Relaxed crystal structures

PbSnSe2 (Pmc21), relaxed in r2SCAN+rVV10:
{"group": "Pmc2_1", "cell": {"a": 4.229, "b": 4.471, "c": 11.782}, "sites": [["Pb", "2a", 0, 0.8504, 0.117], ["Sn", "2b", 0.5, 0.6355, 0.877], ["Se", "2a", 0, 0.232, 0.8624], ["Se", "2b", 0.5, 0.29, 0.1506]]}

Rb2Pb2Se3 (C2/c), relaxed in r2SCAN+rVV10:
{"group": "C2/c", "cell": {"a": 15.074, "b": 8.485, "c": 8.587, "beta": 110}, "sites": [["Pb", "8f", 0.1474, 0.4064, 0.4278], ["Rb", "8f", 0.1114, 0.8777, 0.4809], ["Se", "4e", 0, 0.2063, 0.25], ["Se", "8f", 0.285, 0.2954, 0.302]]}

Rb2Pb2TeSe2 (C2/c), relaxed in r2SCAN+rVV10:
{"group": "C2/c", "cell": {"a": 16.721, "b": 8.463, "c": 8.293, "beta": 110.1}, "sites": [["Pb", "8f", 0.1606, 0.4169, 0.4509], ["Rb", "8f", 0.1166, 0.8808, 0.4766], ["Te", "4e", 0, 0.232, 0.25], ["Se", "8f", 0.2743, 0.3066, 0.2916]]}

K2Pb2TeSe2 (C2/c), relaxed in r2SCAN+rVV10:
{"group": "C2/c", "cell": {"a": 16.392, "b": 8.27, "c": 8.032, "beta": 108.59}, "sites": [["Pb", "8f", 0.1582, 0.4204, 0.4482], ["K", "8f", 0.1206, 0.8901, 0.4882], ["Te", "4e", 0, 0.2201, 0.25], ["Se", "8f", 0.2752, 0.3039, 0.2837]]}

K2Pb2TeSe2 (C2/c), relaxed in PBEsol:
{"group": "C2/c", "cell": {"a": 16.52, "b": 8.284, "c": 7.928, "beta": 109.11}, "sites": [["Pb", "8f", 0.1599, 0.4193, 0.4532], ["K", "8f", 0.1198, 0.8929, 0.4903], ["Te", "4e", 0, 0.225, 0.25], ["Se", "8f", 0.2729, 0.308, 0.2776]]}

K2Pb2TeSe2 (I212121), relaxed in r2SCAN+rVV10:
{"group": "I2_12_12_1", "cell": {"a": 9.652, "b": 10.065, "c": 9.601}, "sites": [["Pb", "8d", 0.9662, 0.9727, 0.9469], ["K", "8d", 0.1868, 0.1788, 0.1866], ["Te", "4a", 0.8663, 0, 0.25], ["Se", "4b", 0.25, 0.9049, 0], ["Se", "4c", 0, 0.25, 0.8879]]}

K2Pb2TeSe2 (Fdd2), relaxed in r2SCAN+rVV10:
{"group": "Fdd2", "cell": {"a": 13.576, "b": 13.73, "c": 9.669}, "sites": [["Pb", "16b", 0.1303, 0.821, 0.954], ["K", "16b", 0.0409, 0.8735, 0.5738], ["Te", "8a", 0, 0, 0.8881], ["Se", "16b", 0.0592, 0.8239, 0.2434]]}

PbSnSeS (Pmn21), relaxed in r2SCAN+rVV10:
{"group": "Pmn2_1", "cell": {"a": 4.166, "b": 11.655, "c": 4.386}, "sites": [["Pb", "2a", 0, 0.8753, 0.09], ["S", "2a", 0, 0.1065, 0.0191], ["Sn", "2a", 0, 0.3693, 0.36], ["Se", "2a", 0, 0.6033, 0.4481]]}

PbSnSeS (Pmc21), relaxed in r2SCAN+rVV10:
{"group": "Pmc2_1", "cell": {"a": 4.167, "b": 4.37, "c": 11.626}, "sites": [["Pb", "2a", 0, 0.8664, 0.118], ["Sn", "2b", 0.5, 0.6547, 0.8752], ["Se", "2a", 0, 0.2345, 0.8665], ["S", "2b", 0.5, 0.2886, 0.1569]]}

PbSnSeS (P21/m), relaxed in r2SCAN+rVV10:
{"group": "P2_1/m", "cell": {"a": 4.366, "b": 4.175, "c": 11.685, "beta": 90.93}, "sites": [["Pb", "2e", 0.3744, 0.25, 0.1213], ["S", "2e", 0.9551, 0.75, 0.1494], ["Sn", "2e", 0.9024, 0.75, 0.3736], ["Se", "2e", 0.4756, 0.25, 0.3588]]}

PbSnSeS (Pmc21), relaxed in r2SCAN+rVV10:
{"group": "Pmc2_1", "cell": {"a": 4.11, "b": 4.488, "c": 11.604}, "sites": [["Pb", "2a", 0, 0.8471, 0.116], ["Sn", "2b", 0.5, 0.6056, 0.8779], ["S", "2a", 0, 0.2356, 0.8552], ["Se", "2b", 0.5, 0.2912, 0.1489]]}
